Relaxed structures from a DFT study of the gas-phase protolysis ScCp3 + HI → ScCp2I + CpH

They can include metastable forms and fragments. Learned potentials proposed many of the starting structures.

A free molecule (10 C, 10 H, 1 I and 1 Sc atoms, singlet), relaxed in ωB97X-D3(BJ):
22
pbc="F F F"
Sc 0.356 -0.133 -0.465
C 0.105 2.012 0.642
H 0.454 2.124 1.67
C -1.194 1.611 0.243
H -2.02 1.355 0.906
C -1.228 1.585 -1.174
H -2.084 1.306 -1.791
C 0.044 1.991 -1.652
H 0.348 2.055 -2.695
C 0.869 2.248 -0.532
H 1.916 2.552 -0.572
C 0.942 -1.429 1.516
H 1.756 -1.092 2.161
C 1.066 -2.306 0.407
H 1.991 -2.738 0.029
C -0.219 -2.48 -0.158
H -0.446 -3.075 -1.043
C -1.142 -1.716 0.604
H -2.216 -1.639 0.426
C -0.424 -1.077 1.646
H -0.844 -0.418 2.405
I 1.971 -0.737 -2.575

The products' complex (15 C, 16 H, 1 I and 1 Sc atoms, singlet), relaxed in ωB97X-D3(BJ):
33
pbc="F F F"
Sc 0.796 0.388 0.28
C 1.966 -1.763 0.519
H 2.829 -1.95 -0.116
C 1.985 -1.123 1.784
H 2.872 -0.758 2.303
C 0.651 -1.064 2.263
H 0.329 -0.64 3.213
C -0.192 -1.623 1.28
H -1.275 -1.722 1.347
C 0.623 -2.055 0.196
H 0.269 -2.522 -0.722
C -1.92 -1.956 -2.286
H -2.048 -2.94 -2.74
C -2.505 -1.517 -1.151
H -3.197 -2.076 -0.519
C -2.058 -0.136 -0.889
H -2.41 0.475 -0.056
C -1.202 0.251 -1.869
H -0.757 1.238 -2.008
C -1.037 -0.879 -2.848
H -1.347 -0.574 -3.864
C 1.7 2.556 0.988
H 2.775 2.709 0.888
C 1.034 1.998 2.103
H 1.505 1.669 3.029
C -0.351 1.926 1.798
H -1.134 1.544 2.454
C -0.535 2.47 0.501
H -1.487 2.584 -0.018
C 0.729 2.851 -0.002
H 0.933 3.277 -0.983
I 2.441 0.552 -1.94
H 0.02 -1.189 -2.935
